Relaxed crystal structures

C10S4Cl4 (P-1), relaxed in r2SCAN+D4:
{"group": "P-1", "cell": {"a": 3.863, "b": 9.838, "c": 10.24, "alpha": 68.2, "beta": 85.33, "gamma": 61.09}, "sites": [["C", "2i", -0.0027, 0.0457, 0.039], ["C", "2i", -0.0353, 0.2048, -0.0305], ["C", "2i", 0.0239, -0.0213, 0.1873], ["C", "2i", -0.0649, 0.2712, -0.1769], ["C", "2i", 0.0589, -0.1787, 0.256], ["S", "2i", -0.0316, 0.3018, 0.0812], ["S", "2i", 0.0078, 0.1074, 0.2704], ["Cl", "2i", -0.1133, 0.4675, -0.2617], ["Cl", "2i", 0.0996, -0.2599, 0.4373]]}

NSe2Cl3 (P-1), relaxed in r2SCAN+D4:
{"group": "P-1", "cell": {"a": 4.108, "b": 8.207, "c": 12.184, "alpha": 69.18, "beta": 51.68, "gamma": 79.11}, "sites": [["N", "2i", -0.006, -0.3228, 0.2792], ["Se", "2i", -0.0137, -0.1163, 0.1721], ["Se", "2i", 0.0598, -0.5067, 0.2302], ["Cl", "2i", 0.0917, -0.2857, 0.0012], ["Cl", "2i", -0.0828, 0.0189, 0.3132], ["Cl", "2i", 0.0381, -0.6853, 0.4206]]}

NOCl (Pnma), relaxed in r2SCAN+D4:
{"group": "Pnma", "cell": {"a": 11.209, "b": 5.066, "c": 4.058}, "sites": [["Cl", "4c", 0.1151, 0.25, 0.0463], ["N", "4c", 0.9147, 0.25, 0.1942], ["O", "4c", 0.9023, 0.25, 0.4642]]}

C2I5Cl9 (P1), relaxed in r2SCAN+D4:
{"group": "P1", "cell": {"a": 5.878, "b": 10.107, "c": 11.243, "alpha": 72.8, "beta": 81.97, "gamma": 56.92}, "sites": [["I", "1a", 0, 0, 0], ["I", "1a", 0.1512, 0.1581, 0.1161], ["I", "1a", 1.0253, 0.4618, 0.3638], ["I", "1a", 0.8382, -0.1295, 0.478], ["I", "1a", 0.6531, 0.2524, 0.638], ["Cl", "1a", 0.3469, 0.2806, 0.2145], ["Cl", "1a", 0.6423, 0.7399, 0.0843], ["Cl", "1a", 0.9342, 0.0884, 0.454], ["Cl", "1a", -0.2707, 0.6376, 0.5069], ["C", "1a", 0.4415, 0.8355, 0.9487], ["C", "1a", 0.4514, 0.707, 0.8938], ["Cl", "1a", 0.7892, 0.5825, 0.8499], ["Cl", "1a", 0.5239, -0.0356, 0.8382], ["Cl", "1a", 0.3536, 0.5854, 1.0091], ["Cl", "1a", 1.2309, -0.1918, 0.762], ["Cl", "1a", 0.4248, 0.3812, 0.8036]]}

CI6Cl3 (Cm), relaxed in r2SCAN+D4:
{"group": "Cm", "cell": {"a": 10.486, "b": 7.865, "c": 18.572, "beta": 101.12}, "sites": [["C", "2a", 0, 0, 0], ["C", "2a", 0.0937, 0, 0.0771], ["I", "2a", 0.0198, 0, 0.7583], ["I", "2a", 0.1662, 0, 0.5226], ["I", "2a", 0.2763, 0, 0.7322], ["I", "2a", 0.4269, 0, 0.4961], ["I", "2a", 0.5353, 0, 0.2676], ["I", "2a", 0.5491, 0, 0.6947], ["I", "2a", 0.674, 0, 0.8415], ["I", "2a", 0.6939, 0, 0.4582], ["I", "2a", 0.7969, 0, 0.0165], ["I", "2a", 0.8127, 0, 0.2384], ["I", "2a", 0.8534, 0, 0.5993], ["I", "2a", 0.9959, 0, 0.3742], ["Cl", "2a", 0.2572, 0, 0.0643], ["Cl", "2a", 0.3093, 0, 0.2848], ["Cl", "4b", 0.024, 0.1831, 0.9497], ["Cl", "4b", 0.0653, 0.1836, 0.1269]]}

CI6Cl3 (Cm), relaxed in r2SCAN+D4:
{"group": "Cm", "cell": {"a": 10.597, "b": 7.874, "c": 18.451, "beta": 100.61}, "sites": [["C", "2a", 0, 0, 0], ["C", "2a", 0.09, 0, 0.0778], ["I", "2a", 0.0529, 0, 0.7583], ["I", "2a", 0.1722, 0, 0.5337], ["I", "2a", 0.305, 0, 0.7446], ["I", "2a", 0.4294, 0, 0.5116], ["I", "2a", 0.5209, 0, 0.2771], ["Cl", "2a", 0.5776, 0, 0.7227], ["I", "2a", 0.682, 0, 0.8534], ["I", "2a", 0.6922, 0, 0.4654], ["I", "2a", 0.7969, 0, 0.0175], ["I", "2a", 0.8209, 0, 0.2453], ["I", "2a", 0.8622, 0, 0.5998], ["I", "2a", 0.9988, 0, 0.3807], ["Cl", "2a", 0.2526, 0, 0.0658], ["I", "2a", 0.2739, 0, 0.3051], ["Cl", "4b", 0.0234, 0.1826, 0.9497], ["Cl", "4b", 0.0603, 0.1842, 0.1271]]}

C2I13Cl5 (P1), relaxed in r2SCAN+D4:
{"group": "P1", "cell": {"a": 6.24, "b": 9.013, "c": 14.963, "alpha": 74.14, "beta": 94.34, "gamma": 89.69}, "sites": [["I", "1a", 0, 0, 0], ["I", "1a", 0.355, 0.1403, 0.0997], ["I", "1a", 0.7266, 0.2537, 0.1729], ["I", "1a", 0.6494, 0.4595, 0.3008], ["I", "1a", 0.602, 0.6394, 0.4263], ["I", "1a", 0.9327, 0.8848, 0.3985], ["I", "1a", 0.2253, 0.1346, 0.3824], ["I", "1a", 0.169, 0.3215, 0.5229], ["I", "1a", 0.1294, 0.501, 0.6525], ["I", "1a", 0.4442, 0.7622, 0.6291], ["I", "1a", 0.7354, 0.0114, 0.6052], ["I", "1a", 0.6926, 0.2009, 0.7441], ["I", "1a", 0.7163, 0.3714, 0.8747], ["C", "1a", 0.2328, 0.8169, 0.9856], ["C", "1a", 0.1021, 0.702, 0.9425], ["Cl", "1a", 0.3589, 0.7204, 0.095], ["Cl", "1a", 0.2829, 0.561, 0.9256], ["Cl", "1a", 0.4207, 0.9124, 0.9099], ["Cl", "1a", 0.9089, 0.6116, 0.0197], ["Cl", "1a", 0.9702, 0.8011, 0.8333]]}
